Relaxed structures: P4132 Ta3Al2C(110) on Fd-3m Bi2Ir2O7(110)

1 cell of Ta3Al2C(110) on 1 of Bi2Ir2O7(110), with [001] along [1-10]; the film is strained by +3.5% and +3.5% in the plane and −1.7% along its normal. The learned potential PET-MAD placed the film on the substrate, for up to three pairs of terminations. DFT then relaxed up to 6 Å on each side of the interface, with the rest of the substrate held and the rest of the film rigid, and the same atoms of each slab alone.

The interface (24 Al, 16 Bi, 12 C, 16 Ir, 56 O and 36 Ta atoms), relaxed in r2SCAN+rVV10:
160
Lattice="7.2885 0 0 0 10.3076 0 0 0 43.2" pbc="T T F"
O 2.227 2.629 7.491
O 5.201 2.756 7.534
O 1.554 10.128 7.524
O 5.878 10.257 7.487
Bi 7.08 4.159 7.676
Bi 3.437 8.719 7.669
Ir 3.624 3.893 7.942
Ir 7.268 8.993 7.941
O 2.169 5.125 8.182
O 5.097 5.181 8.171
O 1.457 7.708 8.177
O 5.812 7.761 8.183
Bi 1.85 1.308 9.158
Bi 5.494 1.264 9.162
O 0.011 2.746 9.244
O 3.658 10.131 9.234
O 7.254 5.571 9.52
O 3.611 7.312 9.518
O 3.665 2.999 9.616
Ir 1.809 6.406 9.602
Ir 5.452 6.48 9.601
O 0.026 9.885 9.616
O 2.13 5.119 11.086
O 5.127 5.16 11.07
O 1.487 7.728 11.07
O 5.773 7.764 11.086
Bi 0 3.756 11.371
Ir 3.646 3.856 11.412
Ir 0 9.029 11.412
Bi 3.642 9.128 11.37
O 2.125 2.609 11.766
O 5.173 2.628 11.779
O 1.527 10.258 11.778
O 5.768 10.278 11.761
O 3.644 0.453 13.2
Ir 1.822 1.288 13.2
Ir 5.466 1.288 13.2
O 0 2.124 13.2
O 3.644 4.701 13.2
O 0 5.154 13.2
Bi 1.822 6.442 13.2
Bi 5.466 6.442 13.2
O 3.644 7.731 13.2
O 0 8.184 13.2
O 1.502 0 14.702
O 5.787 0 14.702
O 2.143 2.577 14.702
O 5.146 2.577 14.702
Bi 0 3.865 15.022
Ir 3.644 3.865 15.022
Ir 0 9.019 15.022
Bi 3.644 9.019 15.022
O 2.143 5.154 15.342
O 5.146 5.154 15.342
O 1.502 7.731 15.342
O 5.787 7.731 15.342
Ir 1.831 6.425 16.801
Ir 5.491 6.441 16.815
O 3.648 7.272 16.814
O 7.278 9.917 16.814
O 3.614 3.06 16.875
O 0.004 5.585 16.855
Bi 5.486 1.214 16.953
O 3.588 10.246 16.982
Bi 1.841 1.39 17.127
O 7.21 2.688 17.055
O 5.836 7.827 18.201
O 5.13 5.104 18.287
O 2.186 5.214 18.335
O 1.509 7.723 18.312
Bi 3.649 8.836 18.604
Ir 0.028 9.108 18.603
Ir 3.593 3.855 18.692
Bi 6.884 3.849 18.823
O 1.524 0.032 19.013
O 5.875 0.091 18.966
O 2.127 2.554 19.109
O 5.095 2.574 19.077
Bi 0.939 6.272 19.929
O 3.706 0.494 20.373
O 0.197 8.417 20.476
O 3.55 4.309 20.73
Bi 5.161 7.12 20.772
Ir 1.832 1.145 20.87
Ir 5.459 1.316 20.896
O 0.045 2.056 20.861
O 2.923 8.436 20.874
O 6.671 4.384 21.509
Al 3.401 2.802 21.713
Al 2.693 5.422 21.906
Ta 4.04 9.7 21.976
Ta 1.407 8.501 22.073
Ta 0.403 3.095 22.56
Al 6.803 0.144 22.772
Ta 5.37 5.1 22.83
Al 6.031 7.937 23.189
Al 5.052 1.944 23.475
Al 0.648 6.108 23.616
C 2.785 9.104 23.595
Ta 2.186 0.995 23.859
Ta 3.391 7.008 24.08
Ta 2.841 4.016 24.306
C 1.002 2.733 24.666
C 4.663 5.263 24.829
Ta 0.99 8.717 24.845
Ta 4.522 9.666 24.838
Ta 6.517 3.996 25.164
Ta 7.038 1.04 25.529
Ta 5.835 7.019 25.689
Al 4.219 1.998 25.988
C 6.42 9.207 25.962
Al 1.409 6.046 26.063
Al 2.395 0.184 26.695
Al 3.181 7.907 26.739
Ta 1.603 3.114 26.81
Ta 4.029 4.881 26.85
Ta 0.382 8.307 27.604
Ta 5.197 10.047 27.605
Al 6.041 2.736 27.754
Al 6.833 5.304 27.754
Al 0.549 0.903 28.438
Al 5.031 7.141 28.43
C 2.788 4.021 28.472
Ta 3.383 1.871 28.859
Ta 2.195 6.175 28.857
Ta 2.79 9.177 29.243
C 4.611 0.149 29.674
Ta 0.971 3.553 29.675
Ta 4.612 4.488 29.672
C 0.971 7.891 29.672
Ta 6.436 9.173 30.104
Ta 5.841 1.862 30.488
Ta 7.03 6.173 30.486
Al 1.406 0.903 30.901
C 6.436 4.019 30.874
Al 4.176 7.133 30.898
Al 3.167 2.757 31.607
Al 2.41 5.286 31.609
Ta 1.549 8.33 31.74
Ta 4.036 10.007 31.742
Ta 0.387 3.161 32.492
Ta 5.194 4.874 32.493
Al 6.841 0.149 32.587
Al 6.03 7.885 32.586
Al 5.028 1.975 33.28
Al 0.55 6.063 33.283
C 2.788 9.175 33.437
Ta 2.186 1.031 33.749
Ta 3.393 7.013 33.742
Ta 2.787 4.018 34.179
Ta 0.963 8.697 34.546
Ta 4.611 9.641 34.55
C 0.972 2.659 34.652
C 4.601 5.38 34.651
Ta 6.433 4.021 34.877
Ta 6.956 1.016 35.156
Ta 5.913 7.016 35.156
C 6.435 9.175 35.499
Al 4.231 1.912 35.698
Al 1.349 6.124 35.703

The strained slab of P4132 Ta3Al2C(110) alone (24 Al, 12 C and 36 Ta atoms), relaxed in r2SCAN+rVV10:
72
Lattice="7.2885 0 0 0 10.3076 0 0 0 26.88" pbc="T T F"
Al 3.048 2.711 6.524
Al 2.503 5.297 6.523
Ta 1.553 8.456 6.793
Ta 3.999 9.851 6.795
Al 6.915 0.138 7.471
Ta 0.353 3.069 7.49
Ta 5.196 4.936 7.491
Al 5.937 7.878 7.488
Al 5.036 2.005 8.1
Al 0.516 5.998 8.099
C 2.774 9.158 8.302
Ta 2.148 1.026 8.594
Ta 3.403 6.983 8.592
Ta 2.776 4.003 9.051
C 0.941 2.76 9.449
Ta 0.965 8.676 9.443
Ta 4.585 9.64 9.445
C 4.61 5.248 9.45
Ta 6.419 4.003 9.9
Ta 7.002 1 10.26
Ta 5.837 7.006 10.26
Al 1.362 6.047 10.649
C 6.419 9.158 10.627
Al 4.189 1.961 10.65
Al 2.372 0.143 11.353
Al 3.177 7.867 11.352
Ta 1.555 3.117 11.504
Ta 3.995 4.887 11.505
Ta 0.367 8.289 12.259
Ta 5.182 10.029 12.26
Al 6.026 2.718 12.409
Al 6.819 5.286 12.409
Al 0.534 0.884 13.093
C 2.773 4.003 13.127
Al 5.016 7.122 13.085
Ta 3.368 1.852 13.514
Ta 2.18 6.156 13.512
Ta 2.775 9.158 13.898
C 4.596 0.131 14.329
Ta 0.956 3.535 14.33
Ta 4.597 4.47 14.328
C 0.956 7.873 14.327
Ta 6.421 9.154 14.759
Ta 5.827 1.843 15.143
Ta 7.015 6.154 15.141
C 6.421 4 15.529
Al 1.391 0.885 15.556
Al 4.162 7.114 15.554
Al 3.152 2.738 16.262
Al 2.396 5.267 16.264
Ta 1.534 8.311 16.395
Ta 4.021 9.988 16.397
Ta 0.372 3.142 17.147
Ta 5.179 4.855 17.148
Al 6.826 0.131 17.242
Al 6.015 7.867 17.241
Al 5.013 1.956 17.935
Al 0.535 6.044 17.938
C 2.773 9.156 18.093
Ta 2.171 1.012 18.404
Ta 3.378 6.994 18.397
Ta 2.772 3.999 18.834
Ta 0.948 8.679 19.201
Ta 4.596 9.622 19.205
C 0.957 2.641 19.307
C 4.586 5.361 19.306
Ta 6.418 4.002 19.532
Ta 6.941 0.997 19.811
Ta 5.899 6.997 19.811
C 6.42 9.156 20.154
Al 4.216 1.894 20.353
Al 1.334 6.105 20.358

The interface (24 Al, 16 Bi, 12 C, 16 Ir, 56 O and 36 Ta atoms), relaxed in r2SCAN+rVV10:
160
Lattice="7.2885 0 0 0 10.3076 0 0 0 43.2" pbc="T T F"
O 2.227 2.629 7.43
O 5.878 10.257 7.426
O 5.201 2.756 7.473
O 1.554 10.128 7.463
Bi 7.08 4.159 7.615
Bi 3.437 8.719 7.608
Ir 3.624 3.893 7.881
Ir 7.268 8.993 7.88
O 2.169 5.125 8.121
O 5.097 5.181 8.11
O 1.457 7.708 8.116
O 5.812 7.761 8.122
Bi 1.85 1.308 9.097
Bi 5.494 1.264 9.101
O 0.011 2.746 9.182
O 3.658 10.131 9.173
O 7.254 5.571 9.459
Ir 1.809 6.406 9.541
Ir 5.452 6.48 9.539
O 3.611 7.312 9.457
O 3.665 2.999 9.555
O 0.026 9.885 9.555
O 2.13 5.119 11.024
O 5.127 5.16 11.009
O 1.487 7.728 11.009
O 5.773 7.764 11.025
Bi 0 3.756 11.31
Bi 3.642 9.128 11.309
Ir 3.646 3.856 11.351
Ir 0 9.029 11.351
O 2.125 2.609 11.705
O 5.173 2.628 11.718
O 1.527 10.258 11.717
O 5.768 10.278 11.7
O 3.644 0.453 13.139
Ir 1.822 1.288 13.139
Ir 5.466 1.288 13.139
O 0 2.124 13.139
O 3.644 4.701 13.139
O 0 5.154 13.139
Bi 1.822 6.442 13.139
Bi 5.466 6.442 13.139
O 3.644 7.731 13.139
O 0 8.184 13.139
O 1.502 0 14.641
O 5.787 0 14.641
O 2.143 2.577 14.641
O 5.146 2.577 14.641
Bi 0 3.865 14.961
Ir 3.644 3.865 14.961
Ir 0 9.019 14.961
Bi 3.644 9.019 14.961
O 2.143 5.154 15.281
O 5.146 5.154 15.281
O 1.502 7.731 15.281
O 5.787 7.731 15.281
O 3.633 2.997 16.75
Ir 5.462 6.44 16.744
Bi 1.832 1.266 16.823
O 0.012 5.602 16.763
Ir 1.828 6.459 16.753
O 3.653 7.297 16.797
O 0.022 9.896 16.773
O 0.05 2.613 16.933
O 3.665 10.141 17.035
Bi 5.479 1.268 17.08
O 2.203 5.109 18.175
O 5.098 5.149 18.213
O 1.531 7.838 18.169
O 5.768 7.8 18.201
Ir 3.67 3.79 18.549
Ir 7.286 9.094 18.574
Bi 0.313 3.99 18.658
Bi 3.608 8.819 18.679
O 1.474 0.044 18.938
O 2.143 2.571 18.91
O 5.791 0.029 19
O 5.042 2.436 19
Bi 6.015 6.362 20.024
O 3.847 4.379 20.43
O 7.082 8.438 20.451
O 3.577 0.314 20.604
Ir 1.714 1.227 20.581
O 7.216 2.232 20.574
O 1.096 4.842 20.678
Bi 2.902 6.416 20.695
Ir 5.345 1.36 20.812
Al 4.824 3.788 21.773
Al 2.593 9.727 21.885
O 4.958 8.34 22.122
Ta 6.803 9.16 22.231
Ta 0.603 4.783 22.435
Ta 0.108 1.831 22.54
C 5.511 0.547 22.875
C 1.871 3.13 23.034
Ta 5.267 6.497 22.98
C 7.273 6.893 22.993
Ta 1.921 7.393 23.199
Ta 3.675 1.765 23.41
Ta 3.06 4.762 23.94
Ta 4.357 9.166 23.951
Al 5.856 3.803 24.259
Al 1.495 10.098 24.296
C 3.666 6.966 24.353
Al 6.949 8.25 24.963
Ta 6.115 0.936 25.087
Ta 1.288 2.66 25.144
Al 0.404 5.714 25.064
Ta 4.893 6.071 25.921
Ta 2.478 7.88 25.94
Al 3.303 0.544 26.041
Al 4.082 3.072 26.028
Al 2.276 4.902 26.745
Al 5.114 9.01 26.729
C 0.013 1.808 26.752
Ta 6.721 3.962 27.154
Ta 0.62 9.965 27.156
Ta 0.027 6.964 27.54
Ta 5.497 1.34 27.972
Ta 1.849 2.275 27.969
C 5.497 5.678 27.969
C 1.848 8.244 27.971
Ta 3.673 6.96 28.401
Ta 4.267 3.96 28.783
Ta 3.079 9.956 28.785
C 3.67 1.806 29.17
Al 1.436 4.926 29.206
Al 5.912 8.992 29.209
Al 0.42 0.524 29.889
Al 6.92 3.098 29.891
Ta 6.079 6.092 30.039
Ta 1.272 7.823 30.041
Ta 4.911 0.934 30.79
Ta 2.431 2.679 30.792
Al 3.273 5.67 30.932
Al 4.072 8.251 30.935
Al 5.092 3.844 31.639
Al 2.25 10.078 31.636
C 0.027 6.962 31.688
Ta 0.62 4.832 32.02
Ta 6.723 9.096 32.025
Ta 0.031 1.808 32.413
C 5.516 0.552 32.831
C 1.831 3.066 32.83
Ta 5.475 6.481 32.87
Ta 1.867 7.44 32.871
Ta 3.671 1.806 33.252
Ta 3.067 4.769 33.674
Ta 4.278 9.153 33.678
C 3.673 6.962 34.042
Al 5.929 3.801 34.16
Al 1.414 10.114 34.16
Ta 6.087 0.852 34.786
Ta 1.258 2.753 34.785
Al 0.52 5.686 34.867
Al 6.83 8.225 34.864
Ta 4.896 6.146 35.517
Ta 2.448 7.764 35.52
Al 3.402 0.485 35.769
Al 3.941 3.142 35.776

The strained slab of P4132 Ta3Al2C(110) alone (24 Al, 12 C and 36 Ta atoms), relaxed in r2SCAN+rVV10:
72
Lattice="7.2885 0 0 0 10.3076 0 0 0 26.88" pbc="T T F"
Al 5.235 3.857 6.554
Al 2.154 10.006 6.555
C 0.05 6.932 6.744
Ta 0.563 4.77 7.085
Ta 6.825 9.094 7.085
Ta 0.05 1.777 7.319
C 5.514 0.439 7.546
C 1.873 3.116 7.546
Ta 5.524 6.464 7.663
Ta 1.864 7.399 7.663
Ta 3.694 1.777 8.003
Ta 3.089 4.761 8.44
Ta 4.3 9.102 8.441
C 3.694 6.931 8.781
Al 5.957 3.812 8.965
Al 1.431 10.051 8.966
Al 0.448 5.659 9.633
Al 6.94 8.206 9.633
Ta 6.105 0.908 9.728
Ta 1.283 2.648 9.728
Ta 4.923 6.085 10.485
Ta 2.465 7.779 10.487
Al 3.312 0.504 10.603
Al 4.076 3.05 10.601
C 0.049 1.779 11.339
Al 2.31 4.892 11.317
Al 5.08 8.97 11.319
Ta 6.744 3.932 11.734
Ta 0.642 9.935 11.736
Ta 0.05 6.934 12.12
Ta 1.871 2.245 12.549
C 5.519 5.648 12.549
Ta 5.519 1.31 12.552
C 1.871 8.214 12.551
Ta 3.696 6.93 12.981
Ta 4.29 3.93 13.363
Ta 3.101 9.926 13.365
C 3.693 1.776 13.75
Al 1.459 4.896 13.787
Al 5.934 8.962 13.789
Al 0.442 0.494 14.469
Al 6.943 3.068 14.471
Ta 6.102 6.062 14.619
Ta 1.295 7.793 14.621
Ta 4.934 0.904 15.37
Ta 2.454 2.649 15.372
Al 3.296 5.64 15.512
Al 4.095 8.221 15.515
Al 5.114 3.814 16.219
Al 2.273 10.048 16.216
C 0.05 6.932 16.268
Ta 0.642 4.802 16.6
Ta 6.746 9.066 16.605
Ta 0.054 1.778 16.993
C 5.538 0.522 17.411
C 1.854 3.036 17.41
Ta 5.497 6.451 17.45
Ta 1.89 7.41 17.451
Ta 3.693 1.776 17.832
Ta 3.09 4.739 18.254
Ta 4.301 9.123 18.258
C 3.695 6.932 18.622
Al 5.952 3.771 18.74
Al 1.437 10.084 18.74
Ta 6.11 0.822 19.366
Ta 1.281 2.723 19.365
Al 0.542 5.656 19.446
Al 6.853 8.194 19.444
Ta 4.919 6.117 20.097
Ta 2.47 7.734 20.1
Al 3.425 0.455 20.349
Al 3.963 3.112 20.355

The interface (24 Al, 16 Bi, 12 C, 16 Ir, 56 O and 36 Ta atoms), relaxed in r2SCAN+rVV10:
160
Lattice="7.2885 0 0 0 10.3076 0 0 0 43.2" pbc="T T F"
O 2.227 2.629 7.387
O 5.201 2.756 7.43
O 1.554 10.128 7.42
O 5.878 10.257 7.383
Bi 7.08 4.159 7.572
Bi 3.437 8.719 7.565
Ir 3.624 3.893 7.838
Ir 7.268 8.993 7.837
O 2.169 5.125 8.079
O 5.097 5.181 8.067
O 1.457 7.708 8.073
O 5.812 7.761 8.079
Bi 1.85 1.308 9.055
Bi 5.494 1.264 9.058
O 0.011 2.746 9.14
O 3.658 10.131 9.13
O 7.254 5.571 9.416
O 3.611 7.312 9.414
O 3.665 2.999 9.512
Ir 1.809 6.406 9.498
Ir 5.452 6.48 9.497
O 0.026 9.885 9.512
O 2.13 5.119 10.982
O 5.127 5.16 10.966
O 1.487 7.728 10.966
O 5.773 7.764 10.982
Bi 0 3.756 11.267
Ir 3.646 3.856 11.308
Ir 0 9.029 11.308
Bi 3.642 9.128 11.267
O 2.125 2.609 11.662
O 5.173 2.628 11.675
O 1.527 10.258 11.674
O 5.768 10.278 11.657
O 3.644 0.453 13.096
Ir 1.822 1.288 13.096
Ir 5.466 1.288 13.096
O 0 2.124 13.096
O 3.644 4.701 13.096
O 0 5.154 13.096
Bi 1.822 6.442 13.096
Bi 5.466 6.442 13.096
O 3.644 7.731 13.096
O 0 8.184 13.096
O 1.502 0 14.598
O 5.787 0 14.598
O 2.143 2.577 14.598
O 5.146 2.577 14.598
Bi 0 3.865 14.918
Ir 3.644 3.865 14.918
Ir 0 9.019 14.918
Bi 3.644 9.019 14.918
O 2.143 5.154 15.239
O 5.146 5.154 15.239
O 1.502 7.731 15.239
O 5.787 7.731 15.239
O 3.664 3.017 16.694
O 7.28 5.605 16.725
Ir 1.804 6.448 16.721
Ir 5.455 6.441 16.692
O 0.049 9.896 16.719
Bi 1.839 1.244 16.847
O 3.637 7.288 16.771
Bi 5.434 1.288 16.907
O 0.003 2.651 16.967
O 3.613 10.147 17.005
O 1.485 7.821 18.146
O 2.145 5.103 18.17
O 5.113 5.208 18.213
O 5.791 7.765 18.164
Ir 3.659 3.838 18.464
Ir 7.277 9.101 18.516
Bi 0.332 3.741 18.739
Bi 3.465 8.849 18.725
O 5.086 2.512 18.797
O 2.177 2.563 18.812
O 5.704 10.278 18.835
O 1.528 10.299 18.981
Bi 6.268 6.421 19.798
O 7.271 1.933 20.228
O 3.643 4.411 20.383
O 7.059 8.446 20.427
Ir 5.349 1.221 20.478
O 4.485 7.193 20.708
O 3.553 0.211 20.845
Bi 2.385 6.264 20.776
Ir 1.679 0.963 20.893
Al 6.522 9.56 21.72
Ta 4.375 3.858 22.109
Ta 6.837 2.224 22.191
O 0.775 3.864 22.197
Al 4.979 6.933 22.414
Al 4.013 0.905 22.554
Al 6.867 5.081 22.868
Ta 1.415 0.049 23.364
C 1.929 8.188 23.37
Ta 2.061 2.971 23.622
Ta 2.5 6.082 23.601
Ta 7.248 7.722 23.995
C 3.761 4.291 24.145
C 0.085 1.781 24.166
Ta 3.818 8.679 24.152
Ta 5.519 3.004 24.673
Ta 6.221 0.021 24.944
Ta 4.946 6.006 24.997
Al 3.422 0.979 25.253
Al 0.485 5.109 25.381
C 5.577 8.176 25.351
Al 2.319 6.944 26.146
Al 1.552 9.505 26.072
Ta 0.725 2.144 26.192
Ta 3.122 3.916 26.201
Ta 6.815 7.348 26.949
Ta 4.352 9.05 26.967
Al 5.163 1.715 27.128
Al 5.969 4.293 27.133
C 1.93 3.034 27.84
Al 4.173 6.153 27.799
Al 6.98 10.223 27.806
Ta 2.525 0.883 28.227
Ta 1.338 5.187 28.226
Ta 1.933 8.189 28.611
Ta 0.113 2.566 29.044
Ta 3.754 3.501 29.041
C 0.113 6.904 29.04
C 3.753 9.469 29.043
Ta 5.578 8.185 29.472
Ta 4.984 0.875 29.856
Ta 6.173 5.185 29.854
C 5.576 3.032 30.242
Al 3.341 6.151 30.278
Al 0.528 10.217 30.281
Al 2.325 1.75 30.96
Al 1.537 4.324 30.962
Ta 0.686 7.325 31.12
Ta 3.184 9.041 31.122
Ta 6.799 2.157 31.872
Ta 4.353 3.909 31.872
Al 5.189 6.883 31.975
Al 5.965 9.49 31.976
Al 4.122 0.989 32.748
C 1.93 8.187 32.722
Al 7.029 5.075 32.751
Ta 2.557 6.067 33.047
Ta 1.304 0.004 33.053
Ta 1.936 3.032 33.43
C 0.157 1.78 33.904
C 3.707 4.293 33.9
Ta 0.256 7.703 34.093
Ta 3.607 8.666 34.09
Ta 5.57 3.033 34.368
Ta 6.206 0.001 34.611
Ta 4.949 6.059 34.613
C 5.578 8.184 34.722
Al 3.468 1.102 35.347
Al 0.395 4.955 35.354
Ta 0.82 2.062 35.805
Ta 3.049 3.996 35.804
Al 2.422 6.769 35.815
Al 1.446 9.597 35.818

The strained slab of P4132 Ta3Al2C(110) alone (24 Al, 12 C and 36 Ta atoms), relaxed in r2SCAN+rVV10:
72
Lattice="7.2885 0 0 0 10.3076 0 0 0 26.88" pbc="T T F"
Ta 6.599 2.11 6.685
Ta 4.406 4.005 6.685
Al 5.05 6.802 6.653
Al 5.955 9.622 6.654
Al 3.97 1.151 7.146
Al 7.035 4.964 7.146
C 1.858 8.211 7.726
Ta 1.233 0.043 7.857
Ta 2.483 6.073 7.857
Ta 1.858 3.058 8.081
Ta 7.223 7.715 8.432
Ta 3.781 8.709 8.432
C 0 1.81 8.578
C 3.717 4.306 8.578
Ta 5.503 3.058 9.082
Ta 6.146 0.022 9.407
Ta 4.859 6.094 9.405
Al 3.293 1.006 9.736
Al 0.424 5.111 9.736
C 5.503 8.212 9.737
Al 2.244 6.931 10.478
Al 1.472 9.495 10.479
Ta 0.656 2.151 10.607
Ta 3.06 3.963 10.607
Ta 6.748 7.369 11.347
Ta 4.258 9.055 11.348
Al 5.098 1.762 11.536
Al 5.908 4.352 11.535
C 1.857 3.058 12.236
Al 4.1 6.178 12.194
Al 6.907 10.248 12.202
Ta 2.451 0.908 12.623
Ta 1.264 5.212 12.621
Ta 1.859 8.214 13.007
Ta 0.04 2.59 13.44
Ta 3.68 3.525 13.436
C 0.04 6.928 13.436
C 3.68 9.494 13.438
Ta 5.505 8.21 13.868
Ta 6.099 5.21 14.25
Ta 4.91 0.899 14.252
C 5.502 3.057 14.637
Al 3.268 6.176 14.674
Al 0.455 10.242 14.677
Al 2.251 1.774 15.356
Al 1.463 4.348 15.358
Ta 0.612 7.349 15.515
Ta 3.111 9.066 15.517
Ta 6.726 2.181 16.268
Ta 4.279 3.933 16.268
Al 5.115 6.908 16.371
Al 5.891 9.515 16.372
Al 4.048 1.013 17.143
Al 6.956 5.1 17.147
C 1.857 8.212 17.118
Ta 1.23 0.029 17.449
Ta 2.483 6.092 17.442
Ta 1.863 3.057 17.826
C 0.084 1.804 18.3
C 3.634 4.318 18.296
Ta 0.182 7.728 18.488
Ta 3.533 8.691 18.486
Ta 5.496 3.058 18.764
Ta 6.132 0.025 19.007
Ta 4.876 6.083 19.009
C 5.505 8.209 19.118
Al 3.395 1.127 19.743
Al 0.322 4.98 19.75
Ta 0.747 2.087 20.201
Ta 2.975 4.021 20.2
Al 2.349 6.794 20.211
Al 1.373 9.622 20.214
